Relaxed surfaces of Ni9Co (P21)

Miller indices refer to the conventional cell with roughly a = 4.9 Å, b = 21.4 Å, c = 4.2 Å, beta = 106.8°. A slab's termination, or an adsorbate's site, needn't be the most stable one. Unless it was free, the lattice is the bulk crystal's, which may come from another functional.

A (001) slab (8 Co and 72 Ni atoms, net moment 64 μB), relaxed in RPBE with the first 42 atoms held:
80
Lattice="5.003 0 0 0 21.7764 0 0 0 21.9232" pbc="T T F"
Ni 1.252 16.331 5.901
Ni 3.755 16.331 5.891
Ni 2.497 14.137 6.147
Ni 0.004 14.151 6.144
Ni 2.503 18.528 6.135
Co 0.002 18.524 6.176
Ni 1.246 11.979 6.507
Ni 3.753 11.965 6.524
Ni 1.25 20.691 6.497
Ni 3.75 20.687 6.508
Ni 2.499 1.084 6.884
Ni 5.002 1.069 6.881
Ni 2.502 9.809 6.883
Ni 4.999 9.808 6.887
Ni 3.75 3.249 7.252
Ni 1.248 3.257 7.265
Ni 1.247 7.637 7.265
Co 3.749 7.656 7.299
Ni 4.998 5.441 7.634
Ni 2.5 5.451 7.648
Co 1.252 15.145 8.011
Ni 3.749 15.148 8.015
Ni 1.248 17.509 7.995
Ni 3.753 17.532 8.011
Ni 0.002 13.042 8.392
Ni 2.495 13.034 8.385
Ni 2.5 19.637 8.391
Ni 5.002 19.633 8.38
Ni 3.75 0 8.746
Ni 1.249 0.002 8.755
Ni 1.248 10.891 8.755
Ni 3.75 10.889 8.764
Ni 0.001 2.145 9.126
Ni 2.495 2.153 9.118
Ni 2.498 8.745 9.13
Ni 5 8.749 9.119
Co 1.245 4.257 9.499
Ni 3.75 4.26 9.495
Ni 1.248 6.621 9.515
Ni 3.747 6.643 9.499
Ni 2.508 16.335 9.91
Ni 4.996 16.333 9.908
Ni 3.747 14.145 10.273
Ni 1.246 14.153 10.271
Ni 1.252 18.529 10.255
Co 3.748 18.52 10.273
Ni 2.495 11.976 10.646
Ni 4.998 11.984 10.643
Ni 2.503 20.686 10.637
Ni 4.999 20.685 10.642
Ni 1.25 1.078 11.011
Ni 3.749 1.077 11.006
Ni 1.248 9.816 11.024
Ni 3.743 9.813 11.015
Ni 2.498 3.248 11.367
Ni 5.001 3.252 11.382
Co 2.496 7.649 11.406
Ni 4.998 7.655 11.378
Ni 1.253 5.445 11.735
Ni 3.742 5.452 11.744
Ni 2.489 15.141 12.144
Co 4.993 15.154 12.103
Ni 0.001 17.524 12.127
Ni 2.505 17.531 12.132
Ni 1.238 13.043 12.524
Ni 3.747 13.044 12.519
Ni 1.252 19.64 12.518
Ni 3.751 19.635 12.514
Ni 5 0.007 12.877
Ni 2.498 10.897 12.89
Ni 4.996 10.909 12.876
Ni 2.499 21.769 12.873
Ni 1.245 2.142 13.243
Ni 3.749 2.135 13.253
Ni 1.251 8.767 13.254
Ni 3.743 8.766 13.253
Co 4.994 4.257 13.547
Ni 2.496 4.236 13.568
Ni 2.499 6.664 13.584
Ni 5 6.657 13.585

A (001) slab (8 Co and 72 Ni atoms, net moment 64 μB), relaxed in RPBE with the first 44 atoms held:
80
Lattice="5.003 0 0 0 21.7764 0 0 0 21.9232" pbc="T T F"
Ni 2.494 4.238 5.844
Ni 2.498 6.665 5.84
Ni 4.999 6.654 5.824
Co 4.992 4.256 5.867
Ni 1.244 2.144 6.174
Ni 3.747 2.137 6.167
Ni 1.252 8.763 6.17
Ni 3.742 8.762 6.169
Ni 4.999 0.009 6.545
Ni 2.499 10.893 6.533
Ni 4.996 10.905 6.549
Ni 2.498 21.771 6.546
Ni 1.24 13.039 6.902
Ni 3.749 13.041 6.904
Ni 1.249 19.642 6.904
Ni 3.751 19.637 6.912
Ni 2.491 15.14 7.278
Co 4.998 15.154 7.318
Ni 2.505 17.532 7.293
Ni 5.001 17.525 7.296
Ni 1.251 5.445 7.683
Ni 3.74 5.451 7.674
Ni 2.495 3.258 8.046
Ni 4.999 3.263 8.034
Co 2.496 7.638 8.031
Ni 4.996 7.642 8.028
Ni 1.249 1.083 8.404
Ni 3.748 1.08 8.414
Ni 1.249 9.808 8.4
Ni 3.745 9.801 8.407
Ni 2.499 11.969 8.773
Ni 4.998 11.972 8.784
Ni 2.502 20.69 8.781
Ni 4.997 20.696 8.788
Ni 3.752 14.146 9.142
Ni 1.248 14.151 9.154
Ni 1.251 18.53 9.16
Co 3.751 18.526 9.157
Ni 2.508 16.335 9.514
Ni 4.996 16.333 9.515
Co 1.245 4.257 9.924
Ni 3.75 4.26 9.928
Ni 1.248 6.621 9.908
Ni 3.747 6.643 9.924
Ni 0 2.152 10.306
Ni 2.495 2.153 10.3
Ni 2.497 8.745 10.302
Ni 5.002 8.748 10.306
Ni 1.249 0.007 10.674
Ni 3.749 0.006 10.675
Ni 1.25 10.886 10.67
Ni 3.748 10.878 10.667
Ni 0.002 13.028 11.031
Ni 2.498 13.022 11.036
Ni 2.499 19.653 11.032
Ni 5.001 19.652 11.048
Co 1.254 15.126 11.405
Ni 3.75 15.142 11.386
Ni 1.249 17.517 11.39
Ni 3.755 17.544 11.385
Ni 4.998 5.441 11.789
Ni 2.5 5.452 11.775
Co 3.75 7.653 12.126
Ni 1.249 3.26 12.159
Ni 3.749 3.253 12.173
Ni 1.247 7.633 12.161
Ni 2.5 1.089 12.541
Ni 5.002 1.072 12.546
Ni 2.502 9.805 12.548
Ni 5 9.804 12.542
Ni 1.247 11.977 12.919
Ni 3.754 11.962 12.903
Ni 1.25 20.694 12.932
Ni 3.75 20.692 12.918
Co 0.004 18.519 13.231
Ni 2.499 14.138 13.269
Ni 0.004 14.153 13.272
Ni 2.503 18.524 13.27
Ni 1.253 16.335 13.495
Ni 3.756 16.333 13.507

A (001) slab with H added as an adsorbate (8 Co, 1 H and 72 Ni atoms, net moment 64.3 μB), relaxed in RPBE with the first 44 atoms held:
81
Lattice="5.003 0 0 0 21.7764 0 0 0 21.9232" pbc="T T F"
Ni 2.494 4.238 5.844
Ni 2.498 6.665 5.84
Ni 4.999 6.654 5.824
Co 4.992 4.256 5.867
Ni 1.244 2.144 6.174
Ni 3.747 2.137 6.167
Ni 1.252 8.763 6.17
Ni 3.742 8.762 6.169
Ni 4.999 0.009 6.545
Ni 2.499 10.893 6.533
Ni 4.996 10.905 6.549
Ni 2.498 21.771 6.546
Ni 1.24 13.039 6.902
Ni 3.749 13.041 6.904
Ni 1.249 19.642 6.904
Ni 3.751 19.637 6.912
Ni 2.491 15.14 7.278
Co 4.998 15.154 7.318
Ni 2.505 17.532 7.293
Ni 5.001 17.525 7.296
Ni 1.251 5.445 7.683
Ni 3.74 5.451 7.674
Ni 2.495 3.258 8.046
Ni 4.999 3.263 8.034
Co 2.496 7.638 8.031
Ni 4.996 7.642 8.028
Ni 1.249 1.083 8.404
Ni 3.748 1.08 8.414
Ni 1.249 9.808 8.4
Ni 3.745 9.801 8.407
Ni 2.499 11.969 8.773
Ni 4.998 11.972 8.784
Ni 2.502 20.69 8.781
Ni 4.997 20.696 8.788
Ni 3.752 14.146 9.142
Ni 1.248 14.151 9.154
Ni 1.251 18.53 9.16
Co 3.751 18.526 9.157
Ni 2.508 16.335 9.514
Ni 4.996 16.333 9.515
Co 1.245 4.257 9.924
Ni 3.75 4.26 9.928
Ni 1.248 6.621 9.908
Ni 3.747 6.643 9.924
Ni 0 2.152 10.307
Ni 2.495 2.153 10.3
Ni 0 8.749 10.306
Ni 2.496 8.745 10.302
Ni 1.249 0.006 10.674
Ni 3.749 0.006 10.675
Ni 1.25 10.893 10.679
Ni 3.748 10.879 10.666
Ni 0.001 13.03 11.027
Ni 2.498 13.025 11.032
Ni 2.5 19.652 11.032
Ni 5 19.651 11.048
Co 1.253 15.129 11.406
Ni 3.75 15.132 11.4
Ni 1.249 17.52 11.388
Ni 3.756 17.538 11.386
Ni 2.5 5.45 11.773
Ni 4.998 5.439 11.787
Co 3.75 7.651 12.125
Ni 1.249 3.259 12.159
Ni 3.749 3.253 12.172
Ni 1.247 7.631 12.16
Ni 2.499 1.089 12.539
Ni 5.002 1.073 12.545
Ni 2.503 9.798 12.545
Ni 5 9.798 12.538
Ni 3.753 11.944 12.889
Ni 1.247 11.963 12.946
Ni 1.25 20.697 12.93
Ni 3.75 20.694 12.916
Co 0.004 18.526 13.229
Ni 2.504 14.137 13.297
Ni 0 14.15 13.3
Ni 2.505 18.53 13.268
Ni 3.756 16.337 13.505
Ni 1.252 16.352 13.489
H 1.249 13.263 14.083

A (001) slab with OH added as an adsorbate (8 Co, 1 H, 72 Ni and 1 O atoms, net moment 65 μB), relaxed in RPBE with the first 42 atoms held:
82
Lattice="5.003 0 0 0 21.7764 0 0 0 21.9232" pbc="T T F"
Ni 1.252 16.331 5.901
Ni 3.755 16.331 5.891
Ni 2.497 14.137 6.147
Ni 0.004 14.151 6.144
Ni 2.503 18.528 6.135
Co 0.002 18.524 6.176
Ni 1.246 11.979 6.507
Ni 3.753 11.965 6.524
Ni 1.25 20.691 6.497
Ni 3.75 20.687 6.508
Ni 2.499 1.084 6.884
Ni 5.002 1.069 6.881
Ni 2.502 9.809 6.883
Ni 4.999 9.808 6.887
Ni 3.75 3.249 7.252
Ni 1.248 3.257 7.265
Ni 1.247 7.637 7.265
Co 3.749 7.656 7.299
Ni 4.998 5.441 7.634
Ni 2.5 5.451 7.648
Co 1.252 15.145 8.011
Ni 3.749 15.148 8.015
Ni 1.248 17.509 7.995
Ni 3.753 17.532 8.011
Ni 0.002 13.042 8.392
Ni 2.495 13.034 8.385
Ni 2.5 19.637 8.391
Ni 5.002 19.633 8.38
Ni 3.75 0 8.746
Ni 1.249 0.002 8.755
Ni 1.248 10.891 8.755
Ni 3.75 10.889 8.764
Ni 0.001 2.145 9.126
Ni 2.495 2.153 9.118
Ni 2.498 8.745 9.13
Ni 5 8.749 9.119
Co 1.245 4.257 9.499
Ni 3.75 4.26 9.495
Ni 1.248 6.621 9.515
Ni 3.747 6.643 9.499
Ni 2.508 16.335 9.91
Ni 4.996 16.333 9.908
Ni 3.746 14.145 10.274
Ni 1.245 14.153 10.271
Ni 1.254 18.529 10.255
Co 3.749 18.52 10.273
Ni 2.493 11.977 10.645
Ni 4.997 11.984 10.643
Ni 2.504 20.686 10.637
Ni 4.999 20.684 10.642
Ni 1.247 1.078 11.008
Ni 3.751 1.077 11.005
Ni 1.244 9.812 11.02
Ni 3.744 9.809 11.012
Ni 2.495 3.241 11.349
Ni 4.996 3.265 11.401
Ni 4.995 7.627 11.42
Co 2.494 7.653 11.384
Ni 1.235 5.441 11.75
Ni 3.75 5.445 11.762
Ni 2.486 15.143 12.142
Co 4.991 15.158 12.103
Ni 0.003 17.523 12.127
Ni 2.507 17.529 12.131
Ni 1.236 13.047 12.522
Ni 3.744 13.048 12.517
Ni 1.253 19.636 12.517
Ni 3.752 19.632 12.512
Ni 0 -0.002 12.872
Ni 2.494 10.901 12.884
Ni 4.992 10.918 12.872
Ni 2.501 21.768 12.869
Ni 1.24 2.134 13.234
Ni 3.751 2.123 13.244
Ni 1.244 8.782 13.244
Ni 3.738 8.786 13.244
Ni 2.501 4.209 13.515
Ni 2.492 6.686 13.525
Co 4.995 4.222 13.684
Ni 4.992 6.693 13.712
O 0.047 5.425 15.222
H 4.228 5.428 15.743

A (001) slab with OH added as an adsorbate (8 Co, 1 H, 72 Ni and 1 O atoms, net moment 64.8 μB), relaxed in RPBE with the first 42 atoms held:
82
Lattice="5.003 0 0 0 21.7764 0 0 0 21.9232" pbc="T T F"
Ni 1.252 16.331 5.901
Ni 3.755 16.331 5.891
Ni 2.497 14.137 6.147
Ni 0.004 14.151 6.144
Ni 2.503 18.528 6.135
Co 0.002 18.524 6.176
Ni 1.246 11.979 6.507
Ni 3.753 11.965 6.524
Ni 1.25 20.691 6.497
Ni 3.75 20.687 6.508
Ni 2.499 1.084 6.884
Ni 5.002 1.069 6.881
Ni 2.502 9.809 6.883
Ni 4.999 9.808 6.887
Ni 3.75 3.249 7.252
Ni 1.248 3.257 7.265
Ni 1.247 7.637 7.265
Co 3.749 7.656 7.299
Ni 4.998 5.441 7.634
Ni 2.5 5.451 7.648
Co 1.252 15.145 8.011
Ni 3.749 15.148 8.015
Ni 1.248 17.509 7.995
Ni 3.753 17.532 8.011
Ni 0.002 13.042 8.392
Ni 2.495 13.034 8.385
Ni 2.5 19.637 8.391
Ni 5.002 19.633 8.38
Ni 3.75 0 8.746
Ni 1.249 0.002 8.755
Ni 1.248 10.891 8.755
Ni 3.75 10.889 8.764
Ni 0.001 2.145 9.126
Ni 2.495 2.153 9.118
Ni 2.498 8.745 9.13
Ni 5 8.749 9.119
Co 1.245 4.257 9.499
Ni 3.75 4.26 9.495
Ni 1.248 6.621 9.515
Ni 3.747 6.643 9.499
Ni 2.508 16.335 9.91
Ni 4.996 16.333 9.908
Ni 3.751 14.145 10.273
Ni 1.249 14.153 10.27
Ni 1.247 18.526 10.254
Co 3.743 18.518 10.272
Ni 2.498 11.978 10.646
Ni 5.002 11.986 10.643
Ni 2.5 20.684 10.63
Ni 4.991 20.683 10.637
Ni 1.244 1.073 10.994
Ni 3.743 1.096 11.042
Ni 1.252 9.819 11.021
Ni 3.747 9.816 11.013
Ni 2.496 3.256 11.377
Ni 4.995 3.265 11.395
Co 2.503 7.654 11.398
Ni 5.002 7.657 11.373
Ni 1.261 5.428 11.751
Ni 3.746 5.447 11.755
Ni 2.497 15.139 12.143
Co 5.002 15.152 12.104
Ni 2.492 17.519 12.128
Ni 4.992 17.514 12.124
Ni 1.246 13.045 12.524
Ni 3.754 13.047 12.519
Ni 1.239 19.623 12.512
Ni 3.739 19.617 12.507
Ni 0 10.917 12.872
Ni 2.506 10.906 12.887
Ni 2.482 21.738 12.859
Ni 4.987 21.749 12.867
Ni 1.22 2.085 13.18
Ni 1.262 8.784 13.25
Ni 3.756 8.778 13.248
Ni 3.726 2.07 13.315
Ni 2.38 4.273 13.644
Co 5.001 4.283 13.609
Ni 0.02 6.679 13.569
Ni 2.512 6.694 13.567
O 3.717 3.417 14.853
H 3.718 3.264 15.812

A (001) slab with OH added as an adsorbate (8 Co, 1 H, 72 Ni and 1 O atoms, net moment 64.8 μB), relaxed in RPBE with the first 44 atoms held:
82
Lattice="5.003 0 0 0 21.7764 0 0 0 21.9232" pbc="T T F"
Ni 2.494 4.238 5.844
Ni 2.498 6.665 5.84
Ni 4.999 6.654 5.824
Co 4.992 4.256 5.867
Ni 1.244 2.144 6.174
Ni 3.747 2.137 6.167
Ni 1.252 8.763 6.17
Ni 3.742 8.762 6.169
Ni 4.999 0.009 6.545
Ni 2.499 10.893 6.533
Ni 4.996 10.905 6.549
Ni 2.498 21.771 6.546
Ni 1.24 13.039 6.902
Ni 3.749 13.041 6.904
Ni 1.249 19.642 6.904
Ni 3.751 19.637 6.912
Ni 2.491 15.14 7.278
Co 4.998 15.154 7.318
Ni 2.505 17.532 7.293
Ni 5.001 17.525 7.296
Ni 1.251 5.445 7.683
Ni 3.74 5.451 7.674
Ni 2.495 3.258 8.046
Ni 4.999 3.263 8.034
Co 2.496 7.638 8.031
Ni 4.996 7.642 8.028
Ni 1.249 1.083 8.404
Ni 3.748 1.08 8.414
Ni 1.249 9.808 8.4
Ni 3.745 9.801 8.407
Ni 2.499 11.969 8.773
Ni 4.998 11.972 8.784
Ni 2.502 20.69 8.781
Ni 4.997 20.696 8.788
Ni 3.752 14.146 9.142
Ni 1.248 14.151 9.154
Ni 1.251 18.53 9.16
Co 3.751 18.526 9.157
Ni 2.508 16.335 9.514
Ni 4.996 16.333 9.515
Co 1.245 4.257 9.924
Ni 3.75 4.26 9.928
Ni 1.248 6.621 9.908
Ni 3.747 6.643 9.924
Ni 0.002 2.154 10.3
Ni 2.494 2.155 10.293
Ni 0.001 8.746 10.306
Ni 2.498 8.743 10.302
Ni 3.75 0.008 10.663
Ni 1.253 10.883 10.67
Ni 3.751 10.874 10.667
Ni 1.248 21.772 10.708
Ni 0.007 13.023 11.029
Ni 2.505 13.017 11.032
Ni 2.491 19.646 11.041
Ni 5.001 19.638 11.059
Co 1.262 15.118 11.395
Ni 3.758 15.142 11.382
Ni 1.237 17.518 11.401
Ni 3.737 17.553 11.416
Ni 2.502 5.461 11.773
Ni 5 5.451 11.787
Co 3.753 7.654 12.127
Ni 1.251 3.282 12.155
Ni 3.751 3.272 12.169
Ni 1.251 7.635 12.162
Ni 2.507 1.13 12.53
Ni 5.002 1.119 12.538
Ni 0.004 9.797 12.541
Ni 2.508 9.797 12.548
Ni 3.762 11.947 12.899
Ni 1.256 11.962 12.915
Ni 3.757 20.755 12.859
Ni 1.256 20.791 12.99
Ni 0.017 14.125 13.266
Ni 2.516 14.111 13.263
Ni 2.57 18.498 13.341
Co 4.998 18.489 13.3
Ni 1.281 16.27 13.477
Ni 3.788 16.3 13.502
O 1.257 19.465 14.516
H 1.256 19.6 15.478
